Relaxed point defects in CdZnTe2 (P-4m2)

Each is one defect in a periodic cell, named by the atoms that it adds and removes. Nearby atoms may have rearranged, and its site needn't be the most stable one. Unless it was free, the lattice is the bulk crystal's, which may come from another functional.

One interstitial He atom (Cd16HeTe32Zn16), relaxed in r2SCAN with the lattice free:
65
Lattice="0 0 -12.7808 8.9259 -8.931 -6.3904 -17.8517 0 12.7808" pbc="T T T"
Zn 6.675 -6.698 -16.017
Cd 4.472 -8.929 -12.799
Te 0.002 -6.698 -11.072
Te 4.47 -6.698 -11.072
Te 0.002 -2.232 -11.072
Zn -2.232 -6.698 -9.608
Zn 2.236 -6.698 -9.608
Zn -2.232 -2.233 -9.606
Te -2.229 -8.93 -8.141
Te 2.234 -8.93 -8.141
Te -2.229 -4.467 -8.141
Te 2.234 -4.467 -8.141
Te -2.229 -0.009 -8.138
Cd 0.002 -8.921 -6.417
Cd -4.46 -4.461 -6.415
Cd 0.002 -4.475 -6.417
Cd 0.002 -0.06 -6.379
Te -8.923 -6.698 -4.701
Te -4.447 -6.698 -4.692
Te 0.002 -6.698 -4.68
Te 4.451 -6.698 -4.692
Te 0.002 -2.267 -4.657
Te -8.923 -2.234 -4.682
Te -4.46 -2.233 -4.685
Zn -6.671 -6.698 -3.236
Zn -2.225 -6.698 -3.209
Zn 2.23 -6.698 -3.209
Zn -11.158 -2.233 -3.215
Zn -6.689 -2.233 -3.215
Zn -2.24 -2.239 -3.204
Te -2.23 -0.001 -1.75
Te -2.231 -8.927 -1.739
Te 2.236 -8.927 -1.739
Te -11.155 -4.456 -1.748
Te -6.692 -4.456 -1.748
Te -2.231 -4.47 -1.739
Te 2.236 -4.47 -1.739
He -8.923 -6.698 -1.568
Cd -4.467 -8.929 -0.019
Cd -13.38 -4.467 -0.019
Cd -4.467 -4.467 -0.019
Cd 0.002 -4.464 -0.015
Cd -8.923 -4.405 0.011
Cd -13.386 -0.004 -0.024
Cd -4.461 -0.004 -0.024
Cd 0.002 -0.005 -0.025
Te -8.923 -6.698 1.696
Te -4.465 -6.698 1.709
Te -13.386 -2.233 1.705
Te -8.923 -2.198 1.734
Te -4.461 -2.233 1.705
Zn -11.144 -6.698 3.171
Zn -6.703 -6.698 3.171
Zn -15.615 -2.233 3.175
Zn -11.166 -2.226 3.186
Zn -6.681 -2.226 3.186
Te -11.156 -4.465 4.64
Te -6.691 -4.465 4.64
Te -15.618 -0.009 4.643
Cd -13.387 -4.461 6.366
Cd -8.923 -4.461 6.365
Cd -8.923 -0.001 6.376
Te -13.387 -2.233 8.096
Zn -15.607 -2.239 9.576
Te -15.617 -0.001 11.031
